Relaxed surfaces of VRhGe (F-43m)

Miller indices refer to the conventional cell with roughly a = 5.8 Å. A slab's termination, or an adsorbate's site, needn't be the most stable one. Unless it was free, the lattice is the bulk crystal's, which may come from another functional.

A (331) slab (20 Ge, 20 Rh and 20 V atoms), relaxed in r2SCAN+rVV10 with the first 22 atoms held:
60
Lattice="8.1181 0 0 2.0295 8.8465 0 0 0 27.7292" pbc="T T F"
Rh 2.03 2.328 11.56
Rh 6.089 2.328 11.56
Ge 4.059 0.931 11.889
Ge 8.118 0.931 11.889
V 2.03 6.984 12.548
V 6.089 6.984 12.548
Rh 4.059 5.587 12.877
Rh 8.118 5.587 12.877
Ge 2.03 4.19 13.206
Ge 6.089 4.19 13.206
V 2.03 1.397 13.865
V 6.089 1.397 13.865
Rh 0 0 14.194
Rh 4.059 0 14.194
Ge 4.059 7.45 14.523
Ge 8.118 7.45 14.523
V 4.059 4.656 15.182
V 8.118 4.656 15.182
Rh 2.03 3.259 15.511
Rh 6.089 3.259 15.511
Ge 4.059 1.862 15.84
Ge 8.118 1.862 15.84
Ge 2.037 8.273 7.723
Rh 1.811 1.096 7.82
Rh 6.295 1.074 7.82
Ge 6.073 8.689 7.808
V 6.068 6.122 8.652
V 2.049 5.989 8.756
Rh 4.087 4.677 8.99
Rh 8.092 4.714 8.984
Ge 6.144 3.234 9.103
Ge 1.972 3.253 9.109
V 4.055 1.867 9.439
V 1.927 0.402 9.879
V 6.189 0.395 9.884
Rh 6.088 7.923 10.221
Rh 2.033 7.811 10.305
Ge 4.104 6.504 10.585
Ge 8.075 6.508 10.594
V 4.061 3.747 11.224
V 8.117 3.703 11.176
V 2.03 7.92 16.532
V 6.086 7.961 16.452
Rh 4.074 6.542 16.839
Rh 8.101 6.546 16.841
Ge 6.089 5.111 17.06
Ge 2.027 5.152 17.094
V 2.045 2.298 17.866
V 6.074 2.31 17.91
Rh 8.117 0.969 18.139
Rh 4.061 0.944 18.171
Ge 3.98 8.408 18.634
Ge 8.196 8.41 18.642
V 6.089 7.114 18.771
V 4.025 5.72 19.115
V 8.148 5.729 19.119
Rh 2.033 4.262 19.33
Rh 6.08 4.384 19.35
Ge 4.076 2.998 19.574
Ge 8.097 3.019 19.559

A (210) slab (20 Ge, 20 Rh and 20 V atoms), relaxed in r2SCAN+rVV10:
60
Lattice="5.7403 0 0 0 12.8358 0 0 0 27.3958" pbc="T T F"
Ge 5.042 0.531 7.705
Rh 4.384 11.075 8.037
Rh 1.636 4.54 8.076
Ge 5.677 9.023 8.348
Ge 3.037 2.489 8.459
V 0.099 2.706 8.633
V 2.764 9.027 8.579
V 1.318 7.119 9.081
Rh 1.335 0.744 9.24
Rh 4.165 7.106 9.192
Ge 5.638 5.155 9.774
V 5.703 11.545 9.824
Ge 2.781 11.625 9.814
V 2.882 5.082 9.876
Rh 1.396 9.617 10.446
Rh 4.342 3.197 10.536
V 2.853 1.289 11.097
V 5.658 7.711 11.085
Ge 5.714 1.261 11.176
Ge 2.85 7.725 11.167
Rh 1.396 5.794 11.729
Rh 4.255 12.191 11.768
Ge 2.837 3.853 12.419
V 5.734 3.864 12.424
V 2.803 10.288 12.4
Ge 5.683 10.253 12.385
Rh 1.414 1.922 13.066
Rh 4.229 8.356 13.094
V 5.702 0.003 13.693
V 2.831 6.415 13.702
Ge 5.706 6.428 13.682
Ge 2.836 12.826 13.714
Rh 4.284 4.496 14.33
Rh 1.358 10.898 14.302
V 2.863 2.553 14.972
Ge 5.707 2.565 14.977
Ge 2.813 9 15.011
V 5.673 8.966 14.995
Rh 1.385 7.063 15.627
Rh 4.266 0.624 15.667
Ge 2.843 5.157 16.22
Ge 5.72 11.529 16.229
V 5.723 5.129 16.299
V 2.788 11.543 16.311
Rh 1.472 3.221 16.86
Rh 4.266 9.637 16.95
V 0.011 1.336 17.52
Ge 2.768 1.263 17.621
Ge 5.651 7.629 17.582
V 2.832 7.708 17.572
Rh 4.206 5.674 18.156
Rh 1.295 12.148 18.204
V 4.188 12.135 18.315
V 2.969 3.711 18.763
V 5.634 10.227 18.817
Ge 0.166 3.929 18.937
Ge 2.807 10.231 19.048
Rh 4.506 1.878 19.32
Rh 1.514 8.179 19.358
Ge 2.171 5.886 19.691

A (331) slab (10 Ge, 10 Rh and 10 V atoms), relaxed in r2SCAN+rVV10 with the first 12 atoms held:
30
Lattice="4.059 0 0 2.0295 8.8465 0 0 0 27.0708" pbc="T T F"
V 4.059 3.725 11.231
Rh 2.03 2.328 11.56
Ge 4.059 0.931 11.889
V 2.03 6.984 12.548
Rh 4.059 5.587 12.877
Ge 2.03 4.19 13.206
V 2.03 1.397 13.865
Rh 0 0 14.194
Ge 4.059 7.45 14.523
V 4.059 4.656 15.182
Rh 2.03 3.259 15.511
Ge 4.059 1.862 15.84
V 4.059 2.579 7.518
Rh 2.03 1.319 7.772
Ge 2.03 8.612 7.836
V 2.03 6.089 8.65
Rh 4.059 4.635 8.885
Ge 2.03 3.281 9.233
V 2.03 0.421 9.944
Rh 2.03 7.866 10.276
Ge 4.059 6.474 10.551
V 2.03 7.947 16.521
Rh 4.059 6.524 16.813
Ge 2.03 5.141 17.094
V 2.03 2.344 17.916
Rh 4.059 0.972 18.134
Ge 4.059 8.398 18.509
V 4.059 5.774 19.018
Rh 2.03 4.381 19.37
Ge 4.059 3.047 19.511

A (111) slab (5 Ge, 5 Rh and 5 V atoms), relaxed in r2SCAN+rVV10 with the first 5 atoms held:
15
Lattice="4.059 0 0 -2.0295 3.5152 0 0 0 29.4738" pbc="T T F"
Ge 0 2.343 12.251
V 0 0 13.908
Rh 0 2.343 14.737
Ge 2.03 1.172 15.565
V 0 2.343 17.223
V 0 2.343 7.434
Rh 2.03 1.172 8.1
Ge 0 0 8.902
V 2.03 1.172 10.601
Rh 0 0 11.407
Rh 2.03 1.172 18.034
Ge 0 0 18.856
V 2.03 1.172 20.568
Rh 0 0 21.301
Ge 0 2.343 21.929

A (311) slab (18 Ge, 18 Rh and 18 V atoms), relaxed in r2SCAN+rVV10 with the first 24 atoms held:
54
Lattice="4.059 0 0 0 13.4623 0 0 0 30.137" pbc="T T F"
Ge 2.03 0.612 12.04
Ge 0 7.343 12.04
Rh 0 4.895 12.472
Rh 2.03 11.627 12.472
V 0 2.448 12.905
V 2.03 9.179 12.905
Ge 2.03 4.283 13.77
Ge 0 11.015 13.77
Rh 2.03 1.836 14.203
Rh 0 8.567 14.203
V 0 6.119 14.636
V 2.03 12.85 14.636
Ge 0 1.224 15.501
Ge 2.03 7.955 15.501
Rh 2.03 5.507 15.934
Rh 0 12.238 15.934
V 2.03 3.06 16.367
V 0 9.791 16.367
Ge 0 4.895 17.232
Ge 2.03 11.627 17.232
Rh 0 2.448 17.665
Rh 2.03 9.179 17.665
V 0 0 18.097
V 2.03 6.731 18.097
Rh 2.03 0.759 7.415
V 2.03 11.809 7.944
Ge 2.03 6.973 8.371
Ge 0 0.111 8.52
Rh 2.03 4.398 9.041
Rh 0 11.133 9.013
V 0 8.562 9.34
V 2.03 1.887 9.449
V 0 6.159 9.644
Ge 0 3.636 10.222
Ge 2.03 10.374 10.288
Rh 2.03 7.928 10.745
Rh 0 1.244 10.752
V 2.03 5.476 11.176
V 0 12.258 11.178
Ge 2.03 1.814 18.94
Ge 0 8.56 18.942
Rh 0 6.114 19.397
Rh 2.03 12.846 19.39
V 0 3.672 19.856
V 2.03 10.423 19.858
Ge 2.03 5.387 20.639
Ge 0 12.204 20.791
Rh 2.03 2.961 21.067
Rh 0 9.696 21.087
V 2.03 0.396 21.572
V 0 7.275 21.581
Ge 0 1.884 21.991
Ge 2.03 8.956 22.249
Rh 2.03 6.583 22.713

A (311) slab (36 Ge, 36 Rh and 36 V atoms), relaxed in r2SCAN+rVV10 with the first 52 atoms held:
108
Lattice="7.0305 0 0 -2.3435 15.5449 0 0 0 30.5697" pbc="T T F"
V 3.515 3.18 11.607
V 4.687 7.066 11.607
V -1.172 10.952 11.607
V 0 14.838 11.607
Ge 4.687 0.707 12.472
Ge 5.859 4.593 12.472
Ge 0 8.479 12.472
Ge 1.172 12.365 12.472
Rh 2.343 1.413 12.905
Rh 3.515 5.299 12.905
Rh 4.687 9.186 12.905
Rh -1.172 13.072 12.905
V 0 2.12 13.338
V 1.172 6.006 13.338
V 2.343 9.892 13.338
V 3.515 13.778 13.338
Ge 2.343 3.533 14.203
Ge 3.515 7.419 14.203
Ge 4.687 11.305 14.203
Ge -1.172 15.192 14.203
Rh 5.859 0.353 14.636
Rh 0 4.24 14.636
Rh 1.172 8.126 14.636
Rh 2.343 12.012 14.636
V 3.515 1.06 15.068
V 4.687 4.946 15.068
V -1.172 8.832 15.068
V 0 12.719 15.068
Ge 5.859 2.473 15.934
Ge 0 6.359 15.934
Ge 1.172 10.246 15.934
Ge 2.343 14.132 15.934
Rh 3.515 3.18 16.367
Rh 4.687 7.066 16.367
Rh -1.172 10.952 16.367
Rh 0 14.838 16.367
V 0 0 16.799
V 1.172 3.886 16.799
V 2.343 7.772 16.799
V 3.515 11.659 16.799
Ge 2.343 1.413 17.665
Ge 3.515 5.299 17.665
Ge 4.687 9.186 17.665
Ge -1.172 13.072 17.665
Rh 0 2.12 18.097
Rh 1.172 6.006 18.097
Rh 2.343 9.892 18.097
Rh 3.515 13.778 18.097
V 4.687 2.826 18.53
V 5.859 6.713 18.53
V 0 10.599 18.53
V 1.172 14.485 18.53
Rh 5.348 0.609 7.896
Ge 0.489 2.061 7.975
V 2.809 1.254 8.299
Ge 4.947 2.834 8.777
Ge -0.888 6.6 8.783
Ge 0.283 10.514 8.777
Ge 1.427 14.39 8.79
Rh 2.486 3.342 9.373
Rh -1.002 15.264 9.428
Rh 3.77 7.32 9.503
Rh 4.938 11.239 9.497
V 0.036 4.22 9.724
V 1.153 8.113 9.764
V 2.339 11.987 9.798
V 5.988 0.321 9.988
V 4.726 4.889 10.079
V -1.07 8.797 10.089
V 0.073 12.738 10.053
Ge 2.295 5.615 10.628
Ge 3.483 9.532 10.634
Ge 4.66 13.437 10.636
Ge 1.197 1.791 10.774
Rh 5.866 2.483 11.177
Rh -0.008 6.361 11.182
Rh 1.173 10.256 11.179
Rh 2.341 14.12 11.187
Ge 5.849 0.362 19.387
Ge 0.011 4.254 19.369
Ge 1.16 8.117 19.377
Ge 2.34 12.003 19.39
Rh 3.5 1.075 19.826
Rh 4.713 4.944 19.819
Rh -1.178 8.808 19.847
Rh -0.012 12.728 19.815
V 2.386 5.674 20.25
V 1.172 1.846 20.319
V 3.494 9.424 20.329
V 4.678 13.432 20.295
Ge -1.309 10.988 21.016
Ge 3.391 3.239 21.074
Ge -0.12 14.885 21.065
Ge 4.756 7.014 21.345
Rh 1.083 4.038 21.515
Rh 2.26 7.706 21.502
Rh 3.409 11.631 21.55
Rh 6.939 0.072 21.552
V 5.761 4.592 21.923
V -0.051 8.514 21.921
V 4.602 0.721 21.994
V 1.096 12.399 21.989
Ge -0.219 2.274 22.673
Ge 2.046 9.899 22.665
Ge 3.346 13.82 22.686
Rh 4.487 2.736 23.14
Rh -0.163 10.801 23.101
Rh 1.066 14.508 23.131
